Relaxed surfaces of SnHf3O8 (P1)

Miller indices refer to the conventional cell with roughly a = 5.1 Å, b = 5.2 Å, c = 5.3 Å, alpha = 90.0°, beta = 99.2°, gamma = 90.0°. A slab's termination, or an adsorbate's site, needn't be the most stable one. Unless it was free, the lattice is the bulk crystal's, which may come from another functional.

A (1-11) slab (12 Hf, 32 O and 4 Sn atoms), relaxed in r2SCAN with the first 20 atoms held:
48
Lattice="7.3295 0 0 3.1848 6.7249 0 0 0 25.5779" pbc="T T F"
O 5.833 4.809 10.687
O 2.394 4.159 10.981
Sn 7.795 4.922 11.162
Hf 4.023 5.474 11.342
Hf 6.04 1.515 11.418
Hf 2.18 1.947 11.492
O 7.601 2.861 11.889
O 4.2 2.071 12.03
O 2.107 0.142 12.395
O 9.789 6.527 12.403
O 4.469 4.588 13.19
O 7.549 5.237 13.175
O 2.198 2.651 13.525
O 6.089 2 13.818
Sn 4.16 2.764 13.999
Hf 7.717 3.315 14.18
Hf 5.589 6.081 14.256
Hf 9.059 6.513 14.33
O 3.966 0.702 14.727
O 3.75 6.637 14.868
O 1.42 2.17 7.51
O 6.319 0.275 7.72
O 4.358 2.952 7.665
O 6.033 6.334 8.064
Sn 0.909 0.431 8.318
Hf 4.616 0.966 8.498
Hf 2.433 3.505 8.59
Hf 5.774 4.196 8.701
O 3.877 5.107 9.037
O 7.851 4.267 9.062
O 2.986 1.944 9.636
O 5.833 2.327 9.575
O 4.942 0.026 10.328
O 0.693 0.693 10.341
O 6.085 4.318 15.214
O 8.922 4.725 15.258
O 3.835 3.086 15.949
O 8.02 2.447 15.978
O 5.91 0.514 16.478
O 5.71 6.484 16.629
Sn 0.63 0.569 16.846
Hf 4.04 1.346 16.985
Hf 9.161 3.905 17.128
Hf 5.505 4.32 17.177
O 3.564 5.258 17.572
O 7.428 4.515 17.815
O 2.191 1.998 17.89
O 5.075 2.609 18.101

A (011) slab (9 Hf, 24 O and 3 Sn atoms), relaxed in r2SCAN with the first 12 atoms held:
36
Lattice="5.1341 0 0 0.8154 7.3509 0 0 0 24.7954" pbc="T T F"
O 5.458 3.129 11.206
O 2.585 6.189 11.302
Hf 3.308 0.334 11.479
Hf 3.744 4.208 11.748
O 2.762 2.284 11.864
O 4.964 5.802 12.092
O 5.007 0.813 12.607
Hf 1.092 2.354 13.058
Sn 1.456 6.309 13.18
O 2.259 4.425 13.323
O 2.249 0.241 13.497
O 4.653 3.543 13.589
O 0.935 7.08 7.484
O 2.667 2.616 7.586
Hf 3.963 4.117 8.04
O 3.46 6.116 7.961
Hf 3.706 0.731 8.101
O 4.999 2.346 8.283
O 0.655 4.66 8.842
Hf 1.77 6.361 9.177
Sn 1.377 2.786 9.501
O 2.121 0.893 9.608
O 3.022 4.072 9.768
O 4.54 0.164 9.864
O 5.541 6.492 14.89
O 1.892 2.361 14.953
Hf 3.398 3.862 15.24
O 2.859 5.798 15.494
Hf 3.059 0.27 15.664
O 4.215 1.96 15.873
O 4.984 4.281 16.452
Sn 0.824 2.478 16.699
Hf 1.159 5.881 16.694
O 1.415 0.575 16.951
O 2.198 3.892 17.128
O 4.779 6.928 17.294

A (1-10) slab (9 Hf, 24 O and 3 Sn atoms), relaxed in r2SCAN with the first 12 atoms held:
36
Lattice="5.395 0 0 0.6121 7.3039 0 0 0 24.3539" pbc="T T F"
O 2.818 6.447 11.05
O 5.521 6.62 11.212
O 1.921 2.257 11.404
Hf 4.379 4.801 11.357
Hf 3.652 0.988 11.522
O 4.598 2.755 11.748
O 0.647 4.643 12.712
Hf 1.705 6.371 12.917
Sn 0.829 2.659 13.055
O 3.332 4.962 13.076
O 2.673 0.504 13.262
O 5.321 0.799 13.304
O 3.053 2.789 7.557
O 5.594 2.912 7.714
O 2.685 5.773 7.908
O 5.292 6.457 7.914
Hf 4.426 1.238 7.958
Hf 4.278 4.573 8.097
O 0.655 0.986 9.187
Hf 1.752 2.743 9.216
Sn 1.516 6.3 9.42
O 3.308 1.232 9.527
O 0.516 4.502 9.671
O 3.321 4.091 9.78
O 2.126 2.868 14.592
O 4.844 2.829 14.833
O 1.985 6.035 14.894
Hf 3.686 1.043 15.002
Hf 3.541 4.574 15.174
O 4.583 6.33 15.239
Hf 1.029 2.657 16.343
O 5.383 0.773 16.533
Sn 0.802 6.021 16.456
O 2.614 1.49 16.61
O 2.213 4.417 16.793
O 5.08 4.367 16.789

A (102) slab (15 Hf, 40 O and 5 Sn atoms), relaxed in r2SCAN with the first 24 atoms held:
60
Lattice="5.0919 0 0 -0.2491 12.1801 0 0 0 25.471" pbc="T T F"
O 1.32 0.619 10.843
Sn 0.165 2.352 10.795
Hf 2.308 8.448 10.925
O 1.437 6.589 10.98
O 0.89 9.866 11.136
O 1.611 3.701 11.205
O 3.607 5.06 12.024
O 3.965 11.188 12.01
Hf 2.838 0.477 12.322
Hf 4.927 6.567 12.278
O 4.093 2.247 12.482
O 3.731 8.345 12.485
O 1.211 8.189 13.099
Sn 0.057 9.922 13.05
O 1.577 1.979 13.235
Hf 2.449 3.838 13.18
O 1.031 5.256 13.391
O 1.503 11.271 13.461
O 3.748 0.45 14.279
O 4.106 6.578 14.266
Hf -0.024 1.957 14.533
Hf 2.73 8.047 14.577
O 3.872 3.735 14.741
O 3.984 9.817 14.737
O 3.5 2.191 7.411
O 4.062 8.367 7.382
Hf 4.714 3.644 8.006
O 3.677 5.392 8.027
Hf 2.776 9.736 8.061
O 3.746 11.518 8.12
Sn -0.103 6.984 8.507
O 1.053 5.266 8.604
O 1.287 11.283 8.562
Hf 2.606 0.895 8.66
O 1.006 2.298 8.786
O 1.474 8.296 8.849
O 3.953 3.545 9.8
O 3.558 9.631 9.831
Hf 2.611 5.156 10.044
Hf -0.219 11.26 10.009
O 3.856 0.828 10.24
O 3.908 6.909 10.222
O 1.35 3.605 15.363
Sn 0.081 5.259 15.361
O 1.464 9.5 15.421
O 1.281 0.715 15.526
Hf 2.441 11.35 15.547
O 1.557 6.661 15.672
O 4.261 2.012 16.611
O 3.615 8.082 16.589
Hf 2.658 3.427 16.941
O 3.958 5.225 16.931
Hf 0.081 9.462 16.857
O 3.948 11.276 16.98
Sn 0.468 0.645 17.372
O 1.314 11.112 17.41
Hf 2.342 6.72 17.498
O 1.724 4.903 17.931
O 1.73 2.02 18.023
O 1.033 8.149 18.013
